Relaxed structures from a DFT study of interstitial O at the 30° Shockley partial in Si (Fd-3m)

They can include metastable forms and reference structures, such as a clean host or a free molecule. Learned potentials proposed many of the starting structures, and made any amorphous part.

The defect in the dipole's cell (OSi576), relaxed in r2SCAN:
577
Lattice="20.5541 -18.8822 0.9265 19.5229 18.8822 -0.7957 0 0 15.3992" pbc="T T T"
Si 11.993 9.031 -0.317
Si 27.57 9.819 -0.258
Si 16.5 5.888 -0.15
Si 25.385 6.669 -0.173
Si 25.363 9.018 -0.182
Si 14.233 9.811 -0.202
Si 14.258 12.178 -0.179
Si 16.55 3.532 -0.084
Si 23.228 3.528 -0.07
Si 23.174 5.881 -0.123
Si 18.725 6.667 -0.122
Si 18.707 9.023 -0.137
Si 20.931 9.806 -0.132
Si 20.94 12.163 -0.104
Si 23.159 12.949 -0.13
Si 16.5 12.954 -0.113
Si 23.194 15.305 -0.064
Si 21.019 2.739 -0.046
Si 16.557 15.314 -0.038
Si 18.8 16.106 -0.015
Si 12.379 -0.411 0.142
Si 18.916 -0.398 0.085
Si 14.55 0.389 0.069
Si 21.121 0.386 0.066
Si 25.751 -2.747 0.247
Si 12.422 -2.779 0.267
Si 28.089 -6.661 0.401
Si 10.289 -6.036 0.437
Si 10.284 -3.728 0.438
Si 30.335 -3.452 0.433
Si 30.326 -5.841 0.499
Si 8.05 -6.73 0.56
Si 5.878 -2.772 0.673
Si 32.612 -2.733 0.808
Si 5.953 -0.391 0.85
Si 3.789 0.409 0.942
Si 39.54 -0.407 1.077
Si 37.344 0.395 1.132
Si 32.867 -0.39 1.17
Si 4.065 2.764 1.164
Si 6.333 3.53 1.244
Si 6.378 5.895 1.319
Si 33.125 3.613 1.416
Si 33.14 5.95 1.473
Si 8.626 6.649 1.518
Si 30.907 2.908 1.562
Si 28.709 6.702 1.622
Si 28.693 9.044 1.64
Si 10.875 9.844 1.58
Si 9.187 -0.625 1.719
Si 10.95 2.694 1.681
Si 13.136 5.88 1.68
Si 26.51 5.89 1.739
Si 15.357 9.03 1.737
Si 28.773 -0.403 1.825
Si 13.173 3.517 1.762
Si 26.556 3.536 1.789
Si 19.843 5.88 1.811
Si 15.367 6.668 1.759
Si 22.061 6.662 1.802
Si 22.039 9.015 1.788
Si 17.59 9.809 1.784
Si 24.255 9.798 1.752
Si 24.255 12.147 1.776
Si 17.607 12.169 1.813
Si 19.837 12.953 1.83
Si 24.49 0.388 1.949
Si 30.85 0.601 1.864
Si 17.68 2.743 1.863
Si 24.356 2.741 1.853
Si 19.898 3.525 1.868
Si 19.887 15.31 1.902
Si 22.113 16.106 1.884
Si 15.596 -0.401 2.042
Si 22.281 -0.401 1.983
Si 11.246 0.368 2.038
Si 17.8 0.39 2.004
Si 17.958 -16.117 2.099
Si 20.186 -15.321 2.081
Si 20.179 -3.535 2.113
Si 15.725 -2.754 2.128
Si 22.397 -2.754 2.118
Si 20.239 -12.964 2.152
Si 15.826 -12.154 2.202
Si 22.469 -12.18 2.168
Si 15.824 -9.806 2.229
Si 22.486 -9.82 2.197
Si 18.039 -9.025 2.192
Si 24.718 -9.042 2.243
Si 18.016 -6.672 2.18
Si 24.707 -6.68 2.221
Si 13.57 -5.907 2.243
Si 20.233 -5.89 2.17
Si 13.527 -3.554 2.193
Si 26.9 -3.531 2.214
Si 26.938 -5.893 2.298
Si 9.17 -2.885 2.329
Si 29.123 -2.708 2.277
Si 29.201 -9.85 2.402
Si 11.389 -9.068 2.351
Si 11.376 -6.729 2.372
Si 31.448 -6.654 2.465
Si 6.943 -5.956 2.501
Si 6.962 -3.618 2.547
Si 33.697 -5.902 2.663
Si 33.74 -3.536 2.74
Si 7.258 0.366 2.698
Si 36.005 -2.767 2.818
Si 2.719 -0.407 2.86
Si 0.529 0.399 2.912
Si 36.223 -0.404 3.041
Si 34.036 0.388 3.144
Si 7.478 2.707 3.151
Si 34.173 2.765 3.312
Si 32.035 6.705 3.425
O 30.904 0.433 3.493
Si 9.748 3.434 3.536
Si 29.826 3.641 3.544
Si 9.753 5.826 3.477
Si 29.809 5.967 3.545
Si 11.992 9.032 3.532
Si 11.988 6.65 3.578
Si 14.231 9.815 3.649
Si 27.583 9.81 3.585
Si 14.318 2.736 3.728
Si 27.668 2.75 3.712
Si 16.495 5.883 3.699
Si 23.184 5.88 3.723
Si 18.721 6.665 3.727
Si 25.396 6.67 3.671
Si 18.707 9.022 3.71
Si 25.37 9.02 3.664
Si 20.931 9.806 3.715
Si 14.252 12.184 3.675
Si 20.946 12.164 3.742
Si 16.494 12.956 3.739
Si 23.168 12.95 3.716
Si 27.774 0.389 3.826
Si 21.029 2.74 3.801
Si 16.544 3.525 3.766
Si 23.238 3.525 3.775
Si 16.546 15.317 3.816
Si 23.216 15.308 3.78
Si 18.786 16.108 3.839
Si 18.955 -0.397 3.919
Si 25.58 -0.397 3.913
Si 14.438 0.386 3.949
Si 21.159 0.387 3.899
Si 21.276 -16.115 3.997
Si 16.866 -15.319 4.046
Si 23.518 -15.321 4.022
Si 19.056 -2.751 4.027
Si 12.226 -0.429 4.047
Si 16.913 -12.961 4.111
Si 23.576 -12.962 4.096
Si 19.134 -12.175 4.085
Si 19.144 -9.817 4.114
Si 21.369 -9.034 4.118
Si 21.351 -6.677 4.103
Si 16.902 -5.893 4.105
Si 23.577 -5.898 4.131
Si 16.848 -3.541 4.052
Si 23.528 -3.541 4.065
Si 12.415 -2.775 4.123
Si 25.751 -2.749 4.105
Si 25.819 -12.187 4.161
Si 12.509 -9.843 4.245
Si 25.844 -9.819 4.183
Si 14.713 -9.033 4.165
Si 14.692 -6.683 4.156
Si 28.085 -9.037 4.299
Si 28.092 -6.655 4.252
Si 10.245 -5.916 4.293
Si 30.329 -5.824 4.349
Si 10.226 -3.555 4.3
Si 30.335 -3.427 4.288
Si 8.046 -6.726 4.407
Si 5.919 -2.792 4.513
Si 6.133 -0.43 4.636
Si 32.628 -2.729 4.671
Si 3.926 0.392 4.744
Si 39.483 -0.405 4.949
Si 37.286 0.398 5.013
Si 4.084 2.756 5.002
Si 33.041 -0.423 5.144
Si 30.968 0.597 5.122
Si 6.347 3.52 5.076
Si 6.386 5.889 5.16
Si 33.14 3.621 5.276
Si 33.148 5.956 5.333
Si 8.632 6.648 5.363
Si 10.875 9.846 5.428
Si 10.922 2.68 5.544
Si 30.936 2.902 5.466
Si 13.127 5.869 5.532
Si 28.705 6.707 5.496
Si 28.692 9.047 5.498
Si 13.158 3.501 5.615
Si 26.551 3.538 5.635
Si 26.506 5.891 5.592
Si 15.361 6.66 5.608
Si 22.063 6.662 5.645
Si 15.356 9.024 5.583
Si 22.038 9.014 5.635
Si 17.589 9.805 5.631
Si 24.254 9.795 5.598
Si 24.251 12.144 5.629
Si 17.685 2.744 5.707
Si 24.351 2.742 5.708
Si 19.901 3.526 5.713
Si 19.846 5.88 5.657
Si 17.611 12.165 5.658
Si 19.841 12.952 5.675
Si 19.895 15.31 5.742
Si 22.123 16.108 5.723
Si 15.631 -0.401 5.846
Si 22.256 -0.403 5.848
Si 28.936 -0.372 5.806
Si 17.827 0.391 5.823
Si 24.457 0.388 5.822
Si 20.179 -15.32 5.934
Si 17.949 -16.116 5.954
Si 20.234 -12.962 6.003
Si 22.465 -12.175 6.02
Si 22.485 -9.816 6.047
Si 18.041 -9.023 6.044
Si 18.015 -6.671 6.033
Si 20.232 -5.89 6.022
Si 13.533 -3.557 6.041
Si 20.176 -3.536 5.964
Si 15.73 -2.755 5.969
Si 22.392 -2.755 5.969
Si 11.089 0.348 5.986
Si 15.832 -12.15 6.054
Si 15.826 -9.803 6.081
Si 24.719 -9.037 6.095
Si 24.711 -6.676 6.072
Si 13.576 -5.91 6.085
Si 26.944 -5.887 6.149
Si 26.91 -3.523 6.068
Si 11.389 -9.071 6.173
Si 11.379 -6.734 6.172
Si 29.14 -2.705 6.154
Si 29.202 -9.851 6.25
Si 31.446 -6.651 6.315
Si 9.144 -2.874 6.305
Si 6.936 -5.959 6.354
Si 6.944 -3.622 6.424
Si 33.695 -5.902 6.524
Si 33.733 -3.535 6.606
Si 7.094 0.395 6.649
Si 36 -2.768 6.682
Si 2.776 -0.404 6.652
Si 0.582 0.398 6.717
Si 9.142 -0.622 6.96
Si 36.213 -0.41 6.96
Si 7.449 2.725 7.02
Si 34.03 0.415 7.102
Si 34.177 2.785 7.179
Si 9.746 5.831 7.33
Si 32.03 6.723 7.278
Si 9.733 3.442 7.392
Si 29.83 3.595 7.423
Si 29.819 5.941 7.407
Si 11.985 6.65 7.428
Si 11.993 9.031 7.38
Si 27.569 9.82 7.429
Si 16.5 5.887 7.546
Si 25.385 6.668 7.52
Si 25.364 9.017 7.513
Si 14.235 9.807 7.498
Si 14.262 12.173 7.52
Si 14.33 2.736 7.573
Si 27.652 2.77 7.568
Si 16.55 3.531 7.612
Si 23.228 3.528 7.624
Si 23.174 5.881 7.572
Si 18.725 6.667 7.574
Si 18.708 9.023 7.559
Si 20.931 9.806 7.563
Si 20.941 12.162 7.593
Si 16.505 12.949 7.586
Si 23.16 12.949 7.566
Si 23.195 15.305 7.632
Si 27.787 0.421 7.687
Si 21.02 2.739 7.651
Si 16.565 15.308 7.66
Si 18.808 16.104 7.685
Si 21.289 -16.116 7.838
Si 12.378 -0.412 7.839
Si 18.916 -0.398 7.777
Si 25.594 -0.399 7.752
Si 14.549 0.389 7.765
Si 21.122 0.386 7.754
Si 16.874 -15.313 7.906
Si 23.53 -15.324 7.861
Si 23.582 -12.965 7.939
Si 19.136 -12.172 7.938
Si 16.84 -3.537 7.904
Si 23.527 -3.539 7.914
Si 19.048 -2.751 7.878
Si 16.915 -12.956 7.966
Si 25.824 -12.194 8.005
Si 19.147 -9.815 7.965
Si 25.845 -9.825 8.03
Si 14.709 -9.03 8.016
Si 21.371 -9.033 7.969
Si 14.683 -6.681 8.009
Si 21.353 -6.676 7.953
Si 16.894 -5.89 7.957
Si 23.579 -5.896 7.981
Si 12.421 -2.779 7.965
Si 25.751 -2.749 7.955
Si 12.494 -9.815 8.097
Si 28.084 -9.042 8.148
Si 28.088 -6.662 8.104
Si 10.288 -6.036 8.134
Si 10.284 -3.728 8.135
Si 30.324 -5.841 8.206
Si 30.329 -3.452 8.151
Si 8.049 -6.73 8.251
Si 5.878 -2.772 8.369
Si 32.6 -2.718 8.529
Si 5.954 -0.391 8.544
Si 3.79 0.41 8.636
Si 39.581 -0.412 8.778
Si 37.4 0.396 8.837
Si 4.066 2.764 8.861
Si 6.334 3.53 8.942
Si 32.829 -0.377 8.991
Si 6.378 5.894 9.018
Si 33.121 3.612 9.137
Si 33.136 5.951 9.182
Si 8.627 6.647 9.217
Si 28.689 6.741 9.321
Si 28.683 9.073 9.338
Si 10.877 9.838 9.279
Si 9.185 -0.624 9.416
Si 10.95 2.694 9.379
Si 30.91 2.886 9.361
Si 13.137 5.879 9.379
Si 26.499 5.903 9.441
Si 15.36 9.025 9.435
Si 24.253 9.8 9.447
Si 13.174 3.516 9.46
Si 26.539 3.551 9.493
Si 19.842 5.881 9.508
Si 15.369 6.665 9.457
Si 22.058 6.664 9.497
Si 22.037 9.017 9.485
Si 17.592 9.806 9.483
Si 24.254 12.149 9.473
Si 17.612 12.164 9.512
Si 19.841 12.95 9.529
Si 17.678 2.744 9.56
Si 24.342 2.747 9.555
Si 19.895 3.526 9.564
Si 19.893 15.306 9.601
Si 22.118 16.105 9.583
Si 15.594 -0.4 9.738
Si 22.254 -0.402 9.682
Si 28.826 -0.379 9.655
Si 11.246 0.368 9.736
Si 17.797 0.391 9.698
Si 24.451 0.392 9.652
Si 17.976 -16.115 9.8
Si 20.198 -15.318 9.781
Si 20.175 -3.537 9.812
Si 15.724 -2.753 9.827
Si 22.391 -2.754 9.818
Si 20.244 -12.961 9.852
Si 15.824 -12.155 9.906
Si 22.473 -12.178 9.868
Si 15.823 -9.807 9.93
Si 22.488 -9.819 9.897
Si 18.039 -9.026 9.893
Si 24.72 -9.04 9.944
Si 18.015 -6.673 9.88
Si 24.708 -6.678 9.922
Si 13.57 -5.904 9.943
Si 20.231 -5.891 9.869
Si 13.526 -3.551 9.892
Si 26.899 -3.527 9.92
Si 26.939 -5.891 10.001
Si 9.17 -2.884 10.027
Si 29.124 -2.707 10.003
Si 30.89 0.621 9.957
Si 29.202 -9.853 10.102
Si 11.387 -9.06 10.05
Si 11.375 -6.723 10.072
Si 31.453 -6.662 10.163
Si 6.942 -5.955 10.195
Si 6.961 -3.617 10.243
Si 33.702 -5.908 10.36
Si 33.748 -3.543 10.434
Si 7.255 0.364 10.397
Si 36.017 -2.776 10.516
Si 2.737 -0.409 10.561
Si 0.555 0.398 10.614
Si 36.298 -0.421 10.737
Si 34.132 0.382 10.831
Si 7.477 2.705 10.851
Si 34.204 2.765 11.009
Si 32.028 6.72 11.125
Si 9.748 3.432 11.236
Si 29.789 3.725 11.243
Si 9.753 5.823 11.177
Si 29.786 6.034 11.245
Si 11.995 9.026 11.231
Si 11.989 6.646 11.277
Si 14.234 9.808 11.347
Si 27.574 9.828 11.285
Si 14.318 2.737 11.428
Si 27.651 2.773 11.413
Si 16.495 5.883 11.4
Si 23.176 5.886 11.422
Si 18.722 6.664 11.427
Si 25.384 6.681 11.37
Si 18.708 9.021 11.411
Si 25.364 9.03 11.364
Si 20.932 9.806 11.416
Si 14.258 12.176 11.37
Si 20.947 12.163 11.444
Si 16.499 12.95 11.438
Si 23.169 12.949 11.417
Si 27.69 0.404 11.539
Si 21.018 2.743 11.499
Si 16.544 3.525 11.466
Si 23.224 3.533 11.473
Si 16.554 15.309 11.514
Si 23.217 15.307 11.481
Si 18.794 16.104 11.538
Si 18.939 -0.397 11.617
Si 25.516 -0.399 11.612
Si 14.439 0.387 11.648
Si 21.136 0.389 11.596
Si 21.285 -16.115 11.697
Si 16.889 -15.314 11.745
Si 23.525 -15.32 11.722
Si 19.052 -2.75 11.726
Si 12.226 -0.428 11.746
Si 16.92 -12.958 11.811
Si 23.579 -12.961 11.796
Si 19.139 -12.172 11.785
Si 19.146 -9.815 11.814
Si 21.37 -9.033 11.818
Si 21.349 -6.677 11.803
Si 16.902 -5.892 11.805
Si 23.575 -5.898 11.831
Si 16.846 -3.54 11.752
Si 23.521 -3.542 11.765
Si 12.415 -2.773 11.823
Si 25.741 -2.746 11.806
Si 25.821 -12.187 11.861
Si 12.508 -9.831 11.945
Si 25.845 -9.82 11.882
Si 14.713 -9.027 11.864
Si 14.692 -6.679 11.856
Si 28.085 -9.04 11.999
Si 28.093 -6.66 11.951
Si 10.244 -5.911 11.993
Si 30.332 -5.843 12.048
Si 10.225 -3.551 12
Si 30.345 -3.454 11.986
Si 8.042 -6.713 12.107
Si 5.92 -2.794 12.214
Si 6.136 -0.432 12.339
Si 32.632 -2.738 12.354
Si 30.935 0.617 12.422
Si 3.93 0.39 12.451
Si 39.514 -0.41 12.649
Si 32.99 -0.406 12.717
Si 37.33 0.396 12.707
Si 4.086 2.755 12.704
Si 6.348 3.519 12.777
Si 6.387 5.888 12.86
Si 33.138 3.616 12.953
Si 33.142 5.953 13.024
Si 30.934 2.874 13.065
Si 8.632 6.645 13.063
Si 10.876 9.839 13.127
Si 10.922 2.68 13.245
Si 13.127 5.869 13.234
Si 28.685 6.744 13.195
Si 28.682 9.075 13.2
Si 13.159 3.501 13.316
Si 26.53 3.555 13.331
Si 26.493 5.907 13.29
Si 15.362 6.66 13.309
Si 22.061 6.663 13.349
Si 15.356 9.023 13.285
Si 22.037 9.016 13.338
Si 17.59 9.804 13.333
Si 24.252 9.798 13.302
Si 24.25 12.145 13.332
Si 28.978 -0.36 13.381
Si 17.683 2.745 13.41
Si 24.334 2.748 13.404
Si 19.898 3.527 13.416
Si 19.844 5.881 13.359
Si 17.611 12.164 13.361
Si 19.842 12.951 13.377
Si 19.895 15.309 13.445
Si 22.124 16.107 13.425
Si 15.63 -0.4 13.548
Si 22.222 -0.404 13.545
Si 17.825 0.393 13.527
Si 24.408 0.393 13.515
Si 20.19 -15.318 13.634
Si 17.964 -16.116 13.652
Si 20.24 -12.96 13.703
Si 15.829 -12.153 13.749
Si 22.469 -12.173 13.72
Si 22.488 -9.814 13.747
Si 18.039 -9.025 13.744
Si 18.012 -6.673 13.733
Si 20.229 -5.892 13.721
Si 13.533 -3.555 13.741
Si 20.171 -3.538 13.664
Si 15.73 -2.754 13.67
Si 22.385 -2.755 13.669
Si 11.09 0.348 13.687
Si 15.823 -9.805 13.779
Si 24.722 -9.034 13.795
Si 24.715 -6.671 13.77
Si 13.576 -5.907 13.785
Si 26.949 -5.88 13.846
Si 26.916 -3.511 13.762
Si 29.153 -2.691 13.831
Si 29.203 -9.854 13.95
Si 11.387 -9.064 13.873
Si 11.379 -6.728 13.872
Si 31.449 -6.662 14.013
Si 9.144 -2.874 14.007
Si 6.936 -5.958 14.06
Si 6.944 -3.622 14.128
Si 33.697 -5.909 14.213
Si 33.74 -3.545 14.291
Si 36.002 -2.771 14.371
Si 2.776 -0.405 14.361
Si 0.58 0.397 14.428
Si 7.095 0.394 14.352
Si 36.2 -0.409 14.611
Si 9.144 -0.622 14.663
Si 34.012 0.416 14.691
Si 7.45 2.724 14.722
Si 34.174 2.781 14.856
Si 29.825 3.592 15.035
Si 9.746 5.831 15.031
Si 32.029 6.721 14.969
Si 9.733 3.442 15.093
Si 29.818 5.939 15.068
Si 11.985 6.651 15.129
Si 27.649 2.771 15.242
Si 27.771 0.42 15.271
Si 14.331 2.736 15.275
Si 25.582 -0.399 15.405
Si 21.289 -16.117 15.541
Si 16.871 -15.315 15.595
Si 23.53 -15.325 15.563
Si 23.582 -12.965 15.639
Si 19.135 -12.173 15.636
Si 16.84 -3.537 15.604
Si 23.527 -3.538 15.61
Si 19.048 -2.751 15.579
Si 16.913 -12.958 15.661
Si 25.824 -12.194 15.705
Si 19.147 -9.816 15.664
Si 25.845 -9.825 15.729
Si 14.708 -9.031 15.714
Si 21.37 -9.033 15.668
Si 14.683 -6.682 15.708
Si 21.353 -6.676 15.652
Si 16.893 -5.891 15.657
Si 23.579 -5.895 15.679
Si 12.494 -9.816 15.793
Si 28.084 -9.042 15.846
